Relaxed crystal structures

YAuO2 (P63/mmc), relaxed in PBE:
{"group": "P6_3/mmc", "cell": {"a": 3.584, "c": 12.105}, "sites": [["Y", "2a", 0, 0, 0], ["Au", "2c", "1/3", "2/3", 0.25], ["O", "4f", "1/3", "2/3", 0.082]]}

Y2O3 (R-3c), relaxed in PBE:
{"group": "R-3c", "cell": {"a": 5.805, "c": 15.193}, "sites": [["Y", "12c", 0, 0, 0.3581], ["O", "18e", 0.2935, 0, 0.25]]}

Au2MoO4 (I41/amd), relaxed in PBE:
{"group": "I4_1/amd", "origin": 2, "cell": {"a": 12.138, "c": 17.498}, "sites": [["Au", "8c", 0, 0, 0], ["Mo", "4a", 0, 0.75, 0.125], ["O", "16h", 0, 0.1305, 0.9335]]}

Au2SeO4 (I41/a), no spin, relaxed in PBE:
{"group": "I4_1/a", "origin": 2, "cell": {"a": 9.239, "c": 17.47}, "sites": [["Se", "4a", 0, 0.25, 0.125], ["Au", "8c", 0, 0, 0], ["O", "16f", 0.104, 0.1367, 0.0721]]}

AuBO2 (R32), relaxed in PBE:
{"group": "R32", "cell": {"a": 13.628, "c": 7.791}, "sites": [["B", "9d", 0.1016, 0, 0], ["O", "9d", 0.8982, 0, 0], ["O", "9d", 0.202, 0, 0], ["Au", "9e", 0.4087, 0, 0.5]]}

Au2O (Fd-3m), no spin, relaxed in PBE:
{"group": "Fd-3m", "origin": 2, "cell": {"a": 9.421}, "sites": [["O", "8a", 0.125, 0.125, 0.125], ["Au", "16c", 0, 0, 0]]}

Au2CrO4 (I41/a), relaxed in PBE:
{"group": "I4_1/a", "origin": 2, "cell": {"a": 10.116, "c": 18.408}, "sites": [["Cr", "4a", 0, 0.25, 0.125], ["Au", "8c", 0, 0, 0], ["O", "16f", 0.0582, 0.1269, 0.0737]]}

Zn2Au2Cr3O12 (C2), relaxed in PBE:
{"group": "C2", "cell": {"a": 5.468, "b": 27.823, "c": 5.393, "beta": 96.87}, "sites": [["Cr", "2a", 0, 0, 0], ["Zn", "2a", 0, 0.5723, 0], ["Cr", "2b", 0, 0.6439, 0.5], ["Zn", "2b", 0, 0.9228, 0.5], ["Cr", "2b", 0, 0.3478, 0.5], ["O", "4c", 0.2356, 0.0341, 0.1118], ["O", "4c", 0.0884, 0.9659, 0.7768], ["O", "4c", 0.6237, 0.11, 0.2942], ["O", "4c", 0.7401, 0.8819, 0.597], ["O", "4c", 0.7172, 0.1779, 0.6551], ["O", "4c", 0.5615, 0.8131, 0.2626], ["Au", "4c", 0.8292, 0.2447, 0.7155]]}

Be2Au2Cr3O12 (C2), relaxed in PBE:
{"group": "C2", "cell": {"a": 5.014, "b": 26.513, "c": 4.979, "beta": 92.78}, "sites": [["Cr", "2a", 0, 0, 0], ["Be", "2a", 0, 0.5704, 0], ["Cr", "2b", 0, 0.6396, 0.5], ["Be", "2b", 0, 0.9282, 0.5], ["Cr", "2b", 0, 0.3576, 0.5], ["O", "4c", 0.2555, 0.0356, 0.1015], ["O", "4c", 0.0941, 0.9642, 0.7508], ["O", "4c", 0.6177, 0.1042, 0.2571], ["O", "4c", 0.7558, 0.8933, 0.6039], ["O", "4c", 0.7391, 0.1757, 0.6405], ["O", "4c", 0.5958, 0.821, 0.2503], ["Au", "4c", 0.8168, 0.2473, 0.7296]]}

BeCrO4 (I-4), no spin, relaxed in PBE:
{"group": "I-4", "cell": {"a": 5.186, "c": 7.54}, "sites": [["Cr", "2a", 0, 0, 0], ["Be", "2c", 0, 0.5, 0.25], ["O", "8g", 0.0638, 0.2518, 0.1257]]}

LuAuO2 (P63/mmc), relaxed in PBE:
{"group": "P6_3/mmc", "cell": {"a": 3.489, "c": 12.199}, "sites": [["Lu", "2a", 0, 0, 0], ["Au", "2c", "1/3", "2/3", 0.25], ["O", "4f", "1/3", "2/3", 0.0825]]}

AuAsO4 (C2/c), relaxed in PBE:
{"group": "C2/c", "cell": {"a": 8.03, "b": 6.425, "c": 7.821, "beta": 97.81}, "sites": [["Au", "4c", 0.25, 0.25, 0], ["As", "4e", 0, 0.4387, 0.25], ["O", "8f", 0.0214, 0.2846, 0.0728], ["O", "8f", 0.8137, 0.5757, 0.2113]]}

Au2CrO6 (C2/c), relaxed in PBE:
{"group": "C2/c", "cell": {"a": 9.655, "b": 9.615, "c": 12.898, "beta": 129.08}, "sites": [["Au", "4a", 0, 0, 0], ["Au", "4d", 0.25, 0.25, 0.5], ["Cr", "4e", 0, 0.0378, 0.25], ["O", "8f", 0.1866, 0.135, 0.3462], ["O", "8f", 0.9846, -0.0674, 0.3462], ["O", "8f", 0.0219, 0.1919, 0.4563]]}

AuVO4 (C2/c), relaxed in PBE:
{"group": "C2/c", "cell": {"a": 9.02, "b": 5.192, "c": 9.122, "beta": 90.45}, "sites": [["Au", "4c", 0.25, 0.25, 0], ["V", "4e", 0, 0.4892, 0.25], ["O", "8f", 0.0667, 0.2903, 0.1143], ["O", "8f", 0.8619, 0.6873, 0.1831]]}

AuVO4 (P42/m), relaxed in PBE:
{"group": "P4_2/m", "cell": {"a": 4.89, "c": 9.454}, "sites": [["Au", "2c", 0, 0.5, 0], ["V", "2e", 0, 0, 0.25], ["O", "8k", 0.1454, 0.2529, 0.1473]]}
